Relaxed structures from a DFT study of Al vacancy in Cu3Al (Pmmn)

They can include metastable forms and reference structures, such as a clean host or a free molecule. Learned potentials proposed many of the starting structures, and made any amorphous part.

A periodic cell (Al31Cu96), relaxed in r2SCAN:
127
Lattice="8.3747 0 8.9542 8.3747 0 -8.9542 8.3747 10.2772 0" pbc="T T T"
Al 10.429 2.534 -7.47
Al 14.657 7.716 -7.459
Cu 8.375 0.013 -6.009
Cu 8.375 2.551 -5.976
Cu 12.562 2.57 -5.972
Al 12.56 5.139 -5.982
Cu 12.564 7.714 -5.972
Cu 16.749 7.735 -5.985
Cu 6.296 1.27 -5.237
Cu 10.453 1.27 -5.238
Cu 10.464 3.849 -5.22
Cu 14.658 3.866 -5.209
Cu 10.469 6.413 -5.208
Cu 14.658 6.427 -5.213
Cu 14.671 9.008 -5.225
Cu 18.828 9.008 -5.226
Cu 8.375 1.273 -3.771
Cu 16.749 6.445 -3.756
Cu 12.563 8.987 -3.75
Cu 16.749 9.006 -3.759
Cu 12.561 1.292 -3.748
Cu 8.375 3.843 -3.741
Cu 12.562 3.851 -3.748
Cu 12.562 6.428 -3.745
Cu 6.287 0.001 -3.004
Cu 10.462 0.001 -3.004
Al 6.285 2.56 -2.988
Al 10.464 2.56 -2.989
Al 14.658 2.576 -2.97
Cu 10.469 5.133 -2.987
Cu 14.662 5.143 -2.983
Al 10.466 7.706 -2.971
Al 14.656 7.714 -2.981
Al 18.843 7.714 -2.981
Al 8.375 -0.001 -1.504
Cu 4.194 2.571 -1.494
Cu 8.375 2.563 -1.496
Cu 12.555 2.571 -1.495
Cu 16.749 2.558 -1.461
Al 8.375 5.14 -1.508
Al 12.569 5.135 -1.5
Al 16.749 5.136 -1.503
Cu 8.375 7.714 -1.475
Cu 12.558 7.71 -1.491
Cu 16.749 7.707 -1.495
Cu 20.94 7.71 -1.491
Al 12.565 10.276 -1.508
Al 20.934 10.276 -1.508
Cu 2.087 1.277 -0.735
Cu 6.28 1.278 -0.737
Cu 10.469 1.278 -0.737
Cu 14.662 1.277 -0.733
Cu 14.666 3.841 -0.723
Cu 18.832 3.841 -0.724
Cu 6.284 3.859 -0.737
Cu 10.465 3.859 -0.736
Cu 6.279 6.421 -0.732
Cu 10.47 6.421 -0.732
Cu 14.658 6.415 -0.732
Cu 18.841 6.415 -0.732
Cu 10.46 9.011 -0.726
Cu 14.659 8.995 -0.739
Cu 18.839 8.995 -0.739
Cu 23.039 9.012 -0.726
Cu 4.177 1.287 0.73
Cu 8.374 1.289 0.734
Cu 12.573 1.287 0.73
Cu 4.186 3.846 0.735
Cu 8.374 3.841 0.732
Cu 12.563 3.846 0.736
Cu 16.749 3.84 0.731
Cu 8.375 6.407 0.721
Cu 12.565 6.428 0.732
Cu 16.749 6.438 0.732
Cu 20.934 6.428 0.732
Cu 12.57 8.986 0.729
Cu 16.749 8.99 0.734
Cu 20.928 8.986 0.729
Cu 8.375 8.997 0.75
Cu 2.075 -0.001 1.488
Cu 6.282 0.001 1.49
Cu 10.467 0.001 1.489
Cu 14.674 -0.001 1.489
Al 14.694 2.534 1.485
Al 6.277 2.569 1.501
Al 10.472 2.569 1.501
Cu 6.282 5.142 1.491
Cu 10.467 5.141 1.491
Cu 14.661 5.128 1.491
Cu 18.838 5.128 1.491
Al 10.466 7.716 1.495
Al 14.66 7.702 1.504
Al 18.838 7.702 1.504
Al 4.194 0.003 2.973
Al 12.555 0.003 2.973
Cu 8.375 2.572 2.988
Cu 12.561 2.57 2.983
Al 12.563 5.139 2.972
Al 16.749 5.129 2.97
Al 8.374 5.153 2.97
Cu 12.56 7.714 2.982
Cu 16.749 7.705 2.991
Al 16.749 10.276 2.981
Cu 6.288 1.283 3.747
Cu 10.461 1.283 3.747
Cu 14.66 3.849 3.735
Cu 10.466 3.866 3.746
Cu 10.466 6.427 3.741
Cu 14.655 6.413 3.746
Cu 14.661 8.994 3.745
Cu 18.838 8.994 3.745
Cu 8.375 1.294 5.227
Cu 12.562 1.292 5.206
Cu 8.374 3.861 5.202
Cu 12.562 3.851 5.206
Cu 12.562 6.428 5.21
Cu 16.749 6.423 5.205
Cu 12.56 8.987 5.204
Cu 16.749 8.989 5.224
Cu 6.282 0.002 5.967
Cu 10.468 0.002 5.967
Al 10.465 2.576 5.983
Cu 10.462 5.143 5.971
Cu 14.655 5.133 5.967
Al 14.658 7.706 5.983
Al 8.375 0.014 7.493
Al 12.555 5.136 7.454

A periodic cell (Al31Cu96), relaxed in r2SCAN:
127
Lattice="8.3747 0 8.9542 8.3747 0 -8.9542 8.3747 10.2772 0" pbc="T T T"
Al 10.462 2.552 -7.448
Al 14.662 7.724 -7.448
Cu 8.374 2.504 -5.976
Cu 12.569 2.569 -5.969
Al 12.562 5.138 -5.976
Cu 12.555 7.707 -5.969
Cu 16.749 7.772 -5.976
Cu 6.301 1.266 -5.218
Cu 10.448 1.266 -5.218
Cu 10.463 3.842 -5.215
Cu 14.66 3.87 -5.208
Cu 10.463 6.407 -5.208
Cu 14.66 6.434 -5.215
Cu 14.676 9.011 -5.218
Cu 18.823 9.011 -5.218
Cu 8.374 1.262 -3.77
Cu 8.374 3.826 -3.762
Cu 16.749 6.45 -3.762
Cu 16.749 9.014 -3.77
Cu 12.566 1.288 -3.744
Cu 12.56 3.845 -3.746
Cu 12.564 6.431 -3.746
Cu 12.558 8.989 -3.744
Cu 6.29 0 -3.007
Cu 10.459 0 -3.007
Al 6.286 2.558 -2.982
Al 10.463 2.558 -2.982
Al 14.659 2.576 -2.976
Cu 10.468 5.13 -2.988
Cu 14.655 5.147 -2.988
Al 10.465 7.7 -2.976
Al 14.66 7.718 -2.982
Al 18.838 7.718 -2.982
Al 4.187 0 -1.504
Al 8.374 0 -1.506
Al 12.562 0 -1.504
Cu 4.185 2.569 -1.49
Cu 8.374 2.568 -1.484
Cu 12.563 2.569 -1.49
Cu 16.749 2.573 -1.492
Al 8.374 5.132 -1.513
Al 12.562 5.138 -1.501
Al 16.749 5.145 -1.513
Cu 8.374 7.704 -1.492
Cu 12.56 7.707 -1.49
Cu 16.749 7.708 -1.484
Cu 20.938 7.707 -1.49
Cu 2.09 1.277 -0.73
Cu 6.285 1.277 -0.741
Cu 10.463 1.277 -0.741
Cu 14.659 1.277 -0.73
Cu 6.281 3.856 -0.734
Cu 10.468 3.856 -0.734
Cu 14.66 3.858 -0.729
Cu 18.838 3.858 -0.729
Cu 6.285 6.419 -0.729
Cu 10.464 6.419 -0.729
Cu 14.655 6.421 -0.734
Cu 18.843 6.421 -0.734
Cu 10.464 8.999 -0.73
Cu 14.66 8.999 -0.741
Cu 18.838 8.999 -0.741
Cu 23.034 8.999 -0.73
Cu 4.193 1.289 0.731
Cu 8.374 1.291 0.736
Cu 12.556 1.289 0.731
Cu 4.186 3.845 0.735
Cu 12.563 3.845 0.735
Cu 16.749 3.847 0.726
Cu 8.374 3.858 0.734
Cu 8.374 6.429 0.726
Cu 12.56 6.431 0.735
Cu 16.749 6.418 0.734
Cu 20.938 6.431 0.735
Cu 12.568 8.987 0.731
Cu 16.749 8.985 0.736
Cu 20.931 8.987 0.731
Cu 16.749 1.277 0.753
Cu 8.374 8.999 0.753
Cu 2.067 0 1.503
Cu 6.283 0 1.488
Cu 10.466 0 1.488
Cu 14.682 0 1.503
Al 6.285 2.574 1.5
Al 10.464 2.574 1.5
Al 14.661 2.552 1.506
Cu 6.278 5.146 1.492
Cu 10.47 5.146 1.492
Cu 14.653 5.131 1.492
Cu 18.845 5.131 1.492
Al 10.462 7.724 1.506
Al 14.66 7.702 1.5
Al 18.838 7.702 1.5
Al 4.184 0 2.971
Al 8.374 0 2.979
Al 12.565 0 2.971
Cu 8.374 2.575 2.988
Cu 12.555 2.569 2.985
Al 12.562 5.138 2.978
Al 16.749 5.117 2.966
Al 8.374 5.16 2.966
Cu 12.569 7.707 2.985
Cu 16.749 7.702 2.988
Cu 6.281 1.282 3.742
Cu 10.468 1.282 3.742
Cu 14.66 3.842 3.74
Cu 10.463 3.87 3.746
Cu 10.463 6.434 3.74
Cu 14.66 6.407 3.746
Cu 14.655 8.995 3.742
Cu 18.843 8.995 3.742
Cu 8.374 1.295 5.213
Cu 12.558 1.288 5.21
Cu 12.564 3.845 5.208
Cu 8.374 3.866 5.202
Cu 12.56 6.431 5.208
Cu 16.749 6.41 5.202
Cu 12.566 8.989 5.21
Cu 16.749 8.982 5.213
Cu 6.286 0 5.966
Cu 10.463 0 5.966
Al 10.465 2.576 5.978
Cu 10.468 5.147 5.966
Cu 14.655 5.13 5.966
Al 14.659 7.7 5.978
Al 8.374 0 7.461
Al 12.562 5.138 7.454

A periodic cell (Al31Cu96), relaxed in r2SCAN:
127
Lattice="8.3747 0 8.9542 8.3747 0 -8.9542 8.3747 10.2772 0" pbc="T T T"
Al 14.649 7.715 -7.453
Cu 10.441 2.601 -7.447
Cu 8.366 0.058 -5.983
Cu 12.558 2.57 -5.967
Al 12.564 5.131 -5.982
Cu 12.56 7.707 -5.97
Cu 16.75 7.727 -5.982
Cu 6.292 1.281 -5.211
Cu 10.464 1.282 -5.232
Cu 10.463 3.838 -5.229
Cu 14.66 3.864 -5.211
Cu 10.465 6.411 -5.21
Cu 14.66 6.429 -5.214
Cu 14.669 9.012 -5.221
Cu 18.841 9.023 -5.247
Cu 8.377 1.288 -3.778
Cu 8.375 3.828 -3.762
Cu 16.748 6.447 -3.757
Cu 16.752 9.017 -3.78
Cu 12.572 1.296 -3.737
Cu 12.568 3.852 -3.743
Cu 12.559 6.426 -3.749
Cu 12.562 8.989 -3.748
Cu 6.288 0.002 -2.999
Cu 10.463 0.004 -3.015
Al 6.285 2.563 -2.984
Al 10.466 2.563 -2.993
Al 14.659 2.574 -2.974
Cu 10.464 5.124 -3.006
Cu 14.659 5.146 -2.99
Al 10.47 7.702 -2.972
Al 14.653 7.714 -2.98
Al 18.844 7.717 -2.987
Al 4.184 0.002 -1.501
Cu 4.187 2.571 -1.482
Cu 8.374 2.561 -1.498
Cu 12.562 2.568 -1.491
Cu 16.752 2.575 -1.487
Al 8.373 5.134 -1.505
Al 12.565 5.138 -1.503
Al 16.748 5.148 -1.52
Cu 8.378 7.706 -1.489
Cu 12.558 7.71 -1.485
Cu 16.75 7.716 -1.508
Cu 20.936 7.704 -1.492
Al 16.749 10.273 -1.503
Al 20.937 10.275 -1.507
Cu 10.463 3.847 -0.75
Cu 2.09 1.325 -0.737
Cu 6.281 1.277 -0.739
Cu 10.464 1.273 -0.747
Cu 14.655 1.283 -0.73
Cu 6.287 3.854 -0.736
Cu 14.656 3.854 -0.726
Cu 18.841 3.863 -0.727
Cu 6.278 6.419 -0.73
Cu 10.47 6.403 -0.741
Cu 14.663 6.418 -0.729
Cu 18.838 6.42 -0.735
Cu 10.462 8.994 -0.714
Cu 14.648 8.997 -0.734
Cu 18.844 8.996 -0.739
Cu 23.036 8.999 -0.731
Cu 4.181 1.293 0.747
Cu 8.375 1.283 0.731
Cu 12.56 1.288 0.731
Cu 16.73 1.325 0.736
Cu 4.183 3.842 0.737
Cu 8.377 3.843 0.733
Cu 12.56 3.839 0.732
Cu 16.755 3.854 0.711
Cu 8.368 6.421 0.718
Cu 12.576 6.419 0.731
Cu 16.753 6.419 0.733
Cu 20.928 6.422 0.734
Cu 16.747 8.974 0.723
Cu 20.943 8.993 0.729
Cu 8.37 8.989 0.753
Cu 12.541 8.998 0.757
Cu 14.675 0.019 1.503
Al 2.023 0.093 1.472
Al 6.288 2.571 1.504
Al 10.471 2.56 1.496
Al 14.676 2.569 1.543
Cu 6.284 5.139 1.488
Cu 10.466 5.118 1.48
Cu 14.669 5.113 1.503
Cu 18.835 5.119 1.499
Al 10.471 7.646 1.494
Al 14.655 7.697 1.502
Al 18.846 7.701 1.498
Cu 14.664 10.272 1.485
Cu 18.838 10.27 1.484
Al 4.257 0.006 3.02
Cu 8.384 2.568 2.988
Cu 12.562 2.565 2.993
Al 16.752 5.049 2.962
Al 8.378 5.149 2.97
Al 12.557 5.139 2.972
Cu 12.566 7.708 2.993
Cu 16.755 7.681 2.975
Al 16.754 10.265 2.972
Al 20.932 10.274 2.969
Cu 6.304 1.288 3.746
Cu 10.468 1.274 3.743
Cu 10.469 3.864 3.736
Cu 10.465 6.429 3.74
Cu 14.661 6.404 3.744
Cu 14.681 8.978 3.746
Cu 18.84 8.991 3.747
Cu 14.656 3.848 3.755
Cu 8.381 1.287 5.215
Cu 12.555 1.286 5.214
Cu 12.557 3.847 5.216
Cu 8.375 3.854 5.206
Cu 12.567 6.42 5.21
Cu 16.751 6.409 5.194
Cu 12.566 8.984 5.212
Cu 16.756 8.973 5.209
Cu 10.465 -0.001 5.985
Al 10.468 2.579 5.963
Cu 10.464 5.148 5.961
Cu 14.66 5.129 5.967
Al 14.661 7.698 5.981
Cu 14.664 10.273 5.962
Al 12.561 5.136 7.456
Al 16.749 10.276 7.452

A periodic cell (Al31Cu96), relaxed in r2SCAN:
127
Lattice="8.3747 0 8.9542 8.3747 0 -8.9542 8.3747 10.2772 0" pbc="T T T"
Al 14.653 7.711 -7.454
Cu 8.374 0.024 -5.99
Cu 8.415 2.546 -6.003
Cu 12.538 2.564 -5.978
Al 12.555 5.117 -5.988
Cu 12.563 7.699 -5.971
Cu 16.744 7.725 -5.974
Cu 6.288 1.276 -5.219
Cu 10.478 1.27 -5.19
Cu 10.469 3.835 -5.234
Cu 14.661 3.862 -5.209
Cu 10.469 6.408 -5.209
Cu 14.653 6.417 -5.214
Cu 14.667 9.005 -5.221
Cu 18.843 9.021 -5.241
Cu 8.379 1.275 -3.763
Cu 8.38 3.833 -3.758
Cu 16.747 6.434 -3.75
Cu 16.756 9.003 -3.769
Cu 12.568 1.298 -3.733
Cu 12.559 3.851 -3.747
Cu 12.557 6.426 -3.748
Cu 12.563 8.987 -3.75
Al 6.281 2.565 -2.98
Al 10.468 2.565 -2.978
Al 14.657 2.575 -2.977
Cu 10.466 5.137 -2.991
Cu 14.655 5.143 -2.988
Al 10.469 7.712 -2.971
Al 14.654 7.712 -2.982
Al 18.842 7.709 -2.979
Cu 14.662 10.276 -3.001
Cu 18.842 10.266 -2.983
Al 4.183 0.01 -1.508
Cu 4.181 2.573 -1.479
Cu 8.377 2.56 -1.497
Cu 12.556 2.571 -1.487
Cu 16.752 2.576 -1.486
Al 8.375 5.138 -1.51
Al 12.56 5.145 -1.5
Al 16.751 5.134 -1.507
Cu 8.379 7.717 -1.484
Cu 12.557 7.718 -1.487
Cu 16.748 7.704 -1.499
Cu 20.938 7.699 -1.492
Al 16.75 10.268 -1.502
Al 20.934 10.267 -1.501
Cu 2.089 1.33 -0.738
Cu 6.283 1.281 -0.74
Cu 10.466 1.27 -0.734
Cu 14.64 1.282 -0.745
Cu 18.842 3.844 -0.719
Cu 6.287 3.857 -0.735
Cu 10.463 3.857 -0.741
Cu 14.65 3.858 -0.732
Cu 6.28 6.416 -0.731
Cu 10.467 6.424 -0.734
Cu 14.661 6.419 -0.734
Cu 18.841 6.399 -0.726
Cu 10.466 9.017 -0.707
Cu 14.646 9.002 -0.735
Cu 18.842 8.978 -0.729
Cu 23.038 9.001 -0.731
Cu 4.178 1.299 0.732
Cu 8.371 1.284 0.731
Cu 12.56 1.282 0.736
Cu 16.713 1.318 0.709
Cu 4.17 3.833 0.736
Cu 8.373 3.844 0.731
Cu 12.558 3.848 0.734
Cu 16.764 3.843 0.725
Cu 8.374 6.426 0.722
Cu 12.563 6.438 0.729
Cu 16.758 6.41 0.734
Cu 20.929 6.411 0.735
Cu 16.75 8.973 0.726
Cu 20.934 8.977 0.728
Cu 8.38 8.997 0.752
Cu 12.54 9.011 0.753
Cu 14.658 -0.001 1.494
Al 2.024 0.212 1.487
Al 6.279 2.571 1.505
Al 10.466 2.564 1.495
Al 14.648 2.569 1.507
Cu 6.289 5.141 1.492
Cu 10.466 5.132 1.484
Cu 14.649 5.138 1.492
Cu 18.843 5.074 1.494
Al 10.467 7.684 1.503
Al 14.657 7.704 1.497
Al 18.843 7.688 1.507
Cu 14.666 10.273 1.487
Cu 18.839 10.267 1.487
Al 4.245 0.019 3.012
Cu 8.379 2.569 2.985
Cu 12.558 2.566 2.99
Al 8.38 5.149 2.973
Al 12.557 5.146 2.975
Al 16.759 5.108 2.964
Cu 12.568 7.72 2.987
Cu 16.752 7.693 2.979
Al 16.756 10.268 2.974
Al 20.932 10.269 2.973
Cu 6.304 1.288 3.747
Cu 10.467 1.274 3.738
Cu 10.468 3.864 3.733
Cu 14.655 3.853 3.742
Cu 10.467 6.437 3.737
Cu 14.659 6.409 3.74
Cu 14.672 8.988 3.745
Cu 18.842 8.987 3.745
Cu 8.382 1.291 5.214
Cu 12.561 1.29 5.21
Cu 12.56 3.848 5.213
Cu 8.378 3.852 5.209
Cu 12.566 6.423 5.21
Cu 16.754 6.421 5.201
Cu 12.558 8.984 5.209
Cu 16.753 8.985 5.21
Cu 10.467 5.147 5.949
Cu 10.469 0.001 5.971
Al 10.47 2.578 5.964
Cu 14.66 5.133 5.965
Al 14.661 7.703 5.978
Cu 14.657 10.275 5.962
Al 8.375 0.009 7.448
Al 12.56 5.129 7.455

A periodic cell (Al31Cu96), relaxed in r2SCAN:
127
Lattice="8.3747 0 8.9542 8.3747 0 -8.9542 8.3747 10.2772 0" pbc="T T T"
Al 14.656 7.713 -7.457
Al 8.526 2.478 -6.019
Cu 12.526 2.564 -5.983
Al 12.56 5.124 -5.99
Cu 12.565 7.703 -5.973
Cu 16.745 7.716 -5.972
Cu 16.765 10.263 -5.988
Cu 10.503 1.243 -5.187
Cu 6.301 1.283 -5.232
Cu 10.478 3.862 -5.219
Cu 14.658 3.858 -5.209
Cu 10.476 6.426 -5.2
Cu 14.655 6.417 -5.216
Cu 14.667 9.009 -5.222
Cu 18.84 8.994 -5.209
Cu 8.382 1.254 -3.753
Cu 8.38 3.841 -3.773
Cu 12.557 6.426 -3.752
Cu 16.754 8.987 -3.757
Cu 12.57 1.288 -3.741
Cu 12.56 3.848 -3.748
Cu 16.75 6.426 -3.745
Cu 12.562 8.99 -3.749
Al 6.284 2.566 -2.983
Al 10.473 2.565 -2.979
Al 14.658 2.571 -2.979
Cu 10.466 5.142 -2.983
Cu 14.654 5.142 -2.992
Al 10.47 7.716 -2.964
Al 14.655 7.711 -2.985
Al 18.845 7.699 -2.97
Cu 14.661 10.276 -3.003
Cu 18.843 10.261 -2.976
Al 4.182 0.012 -1.502
Cu 4.178 2.569 -1.474
Cu 8.38 2.564 -1.515
Cu 12.554 2.57 -1.488
Cu 16.755 2.568 -1.473
Al 8.377 5.141 -1.509
Al 12.554 5.149 -1.505
Al 16.753 5.125 -1.5
Cu 8.375 7.719 -1.477
Cu 12.561 7.719 -1.492
Cu 16.749 7.698 -1.491
Cu 20.938 7.696 -1.493
Al 16.751 10.265 -1.492
Al 20.933 10.264 -1.504
Cu 14.641 1.274 -0.752
Cu 2.089 1.308 -0.705
Cu 6.285 1.283 -0.741
Cu 10.466 1.274 -0.737
Cu 18.84 3.831 -0.707
Cu 6.287 3.855 -0.737
Cu 10.462 3.865 -0.736
Cu 14.646 3.863 -0.745
Cu 6.279 6.412 -0.734
Cu 10.467 6.437 -0.725
Cu 14.657 6.419 -0.74
Cu 18.843 6.394 -0.721
Cu 10.467 9.025 -0.715
Cu 14.652 9.003 -0.74
Cu 18.843 8.978 -0.729
Cu 23.033 8.996 -0.736
Cu 4.168 1.302 0.735
Cu 8.373 1.292 0.728
Cu 12.549 1.278 0.73
Cu 16.739 1.292 0.725
Cu 4.17 3.835 0.735
Cu 8.372 3.848 0.726
Cu 16.75 3.827 0.746
Cu 12.546 3.86 0.728
Cu 8.377 6.434 0.727
Cu 12.558 6.443 0.729
Cu 16.754 6.41 0.729
Cu 20.93 6.411 0.733
Cu 12.557 9.007 0.733
Cu 16.753 8.974 0.733
Cu 20.93 8.973 0.729
Cu 8.38 9.011 0.753
Cu 6.294 0.001 1.482
Cu 2.085 0.076 1.511
Al 6.273 2.571 1.504
Al 10.466 2.572 1.499
Al 14.61 2.565 1.458
Cu 6.29 5.141 1.49
Cu 10.464 5.15 1.491
Cu 14.644 5.142 1.483
Cu 18.842 5.07 1.497
Al 10.467 7.74 1.512
Al 14.658 7.708 1.494
Al 18.841 7.685 1.509
Cu 18.838 10.271 1.486
Cu 23.023 10.273 1.488
Al 4.197 0.009 2.962
Al 8.381 0.002 2.976
Cu 8.377 2.571 2.984
Cu 12.564 2.568 2.987
Al 8.378 5.143 2.975
Al 12.562 5.141 2.974
Al 16.759 5.18 2.965
Cu 12.569 7.712 2.98
Cu 16.749 7.718 2.986
Al 20.931 10.271 2.973
Cu 6.288 1.282 3.741
Cu 10.471 1.282 3.74
Cu 14.679 3.844 3.718
Cu 10.473 3.862 3.742
Cu 10.467 6.429 3.737
Cu 14.655 6.412 3.741
Cu 14.66 9 3.737
Cu 18.843 8.993 3.74
Cu 8.381 1.295 5.215
Cu 12.566 1.291 5.21
Cu 8.381 3.848 5.211
Cu 12.568 3.845 5.209
Cu 12.563 6.421 5.206
Cu 16.757 6.433 5.209
Cu 12.559 8.987 5.199
Cu 16.752 8.993 5.216
Cu 10.471 0.004 5.958
Al 10.472 2.571 5.983
Cu 10.469 5.137 5.958
Cu 14.662 5.133 5.959
Al 14.656 7.704 5.973
Cu 14.656 10.273 5.959
Al 8.378 0.009 7.453
Al 12.559 5.125 7.452

A periodic cell (Al31Cu96), relaxed in r2SCAN:
127
Lattice="8.3747 0 8.9542 8.3747 0 -8.9542 8.3747 10.2772 0" pbc="T T T"
Al 14.658 7.713 -7.452
Al 10.47 2.534 -7.415
Cu 8.395 0.008 -5.986
Cu 8.39 2.546 -5.963
Cu 12.561 2.575 -5.957
Al 12.564 5.142 -5.974
Cu 12.562 7.712 -5.969
Cu 16.756 7.735 -5.971
Cu 6.296 1.275 -5.215
Cu 10.47 3.851 -5.22
Cu 14.666 3.867 -5.207
Cu 10.468 6.431 -5.208
Cu 14.661 6.427 -5.212
Cu 14.666 9.007 -5.215
Cu 18.831 9.025 -5.221
Cu 8.387 1.267 -3.771
Cu 8.382 3.824 -3.759
Cu 12.555 3.837 -3.752
Cu 16.75 6.436 -3.752
Cu 16.757 9.011 -3.766
Cu 12.557 1.29 -3.746
Cu 12.564 6.426 -3.747
Cu 12.56 8.987 -3.743
Cu 10.466 0.01 -3.024
Al 6.28 2.563 -2.978
Al 10.466 2.55 -3.026
Al 14.661 2.572 -2.974
Cu 10.468 5.133 -2.997
Cu 14.653 5.138 -2.988
Al 10.467 7.699 -2.978
Al 14.661 7.711 -2.98
Al 18.841 7.717 -2.989
Cu 14.654 10.276 -2.994
Al 4.182 0.002 -1.495
Cu 4.183 2.566 -1.479
Cu 8.376 2.559 -1.502
Cu 12.562 2.569 -1.495
Cu 16.753 2.565 -1.478
Al 8.377 5.133 -1.516
Al 12.56 5.137 -1.507
Al 16.751 5.138 -1.508
Cu 8.372 7.709 -1.486
Cu 12.563 7.708 -1.491
Cu 16.754 7.707 -1.498
Cu 20.933 7.708 -1.497
Al 16.751 10.271 -1.509
Al 20.938 10.274 -1.511
Cu 10.468 1.277 -0.756
Cu 2.091 1.28 -0.727
Cu 6.278 1.274 -0.734
Cu 14.658 1.277 -0.734
Cu 6.284 3.857 -0.735
Cu 10.466 3.854 -0.747
Cu 14.659 3.857 -0.728
Cu 18.842 3.851 -0.72
Cu 6.28 6.416 -0.735
Cu 10.468 6.417 -0.728
Cu 14.659 6.415 -0.734
Cu 18.842 6.414 -0.732
Cu 10.467 8.991 -0.745
Cu 14.657 8.994 -0.736
Cu 18.843 8.991 -0.734
Cu 23.033 8.995 -0.731
Cu 8.379 1.288 0.725
Cu 12.556 1.29 0.727
Cu 4.185 3.847 0.737
Cu 8.377 3.849 0.726
Cu 16.756 3.849 0.732
Cu 12.557 3.851 0.73
Cu 8.372 6.422 0.722
Cu 12.566 6.428 0.732
Cu 16.751 6.422 0.733
Cu 20.936 6.427 0.733
Cu 8.378 8.993 0.749
Cu 12.562 8.989 0.738
Cu 16.751 8.981 0.731
Cu 20.933 8.986 0.73
Cu 4.176 1.288 0.76
Cu 16.757 1.285 0.764
Cu 10.465 0.001 1.482
Cu 14.66 0 1.494
Al 6.287 2.566 1.5
Al 10.466 2.573 1.495
Al 14.655 2.559 1.504
Cu 6.278 5.134 1.494
Cu 10.467 5.14 1.489
Cu 14.66 5.129 1.496
Cu 18.845 5.131 1.502
Al 10.467 7.71 1.505
Al 14.656 7.705 1.503
Al 18.843 7.703 1.503
Cu 10.46 10.265 1.49
Cu 14.658 10.273 1.489
Al 4.159 0.028 2.989
Al 8.37 0.002 2.974
Al 12.558 0.002 2.973
Cu 8.373 2.57 2.982
Cu 12.561 2.567 2.985
Al 12.56 5.142 2.973
Al 16.751 5.126 2.979
Al 8.378 5.151 2.968
Cu 12.558 7.718 2.988
Cu 16.751 7.705 2.985
Cu 6.273 1.283 3.743
Cu 10.465 1.282 3.74
Cu 10.466 3.858 3.745
Cu 14.653 3.853 3.744
Cu 10.468 6.411 3.744
Cu 14.656 6.415 3.744
Cu 14.657 8.997 3.739
Cu 18.84 9.002 3.74
Cu 8.374 1.292 5.212
Cu 12.562 1.29 5.21
Cu 12.559 3.849 5.211
Cu 8.378 3.855 5.209
Cu 12.563 6.432 5.206
Cu 16.748 6.421 5.206
Cu 12.55 9.004 5.198
Cu 16.751 8.984 5.213
Cu 10.467 0.001 5.964
Al 10.467 2.573 5.981
Cu 10.468 5.144 5.972
Cu 14.66 5.132 5.964
Al 14.65 7.708 5.975
Cu 14.664 10.275 5.967
Al 8.378 0.002 7.461
Al 12.561 5.136 7.452
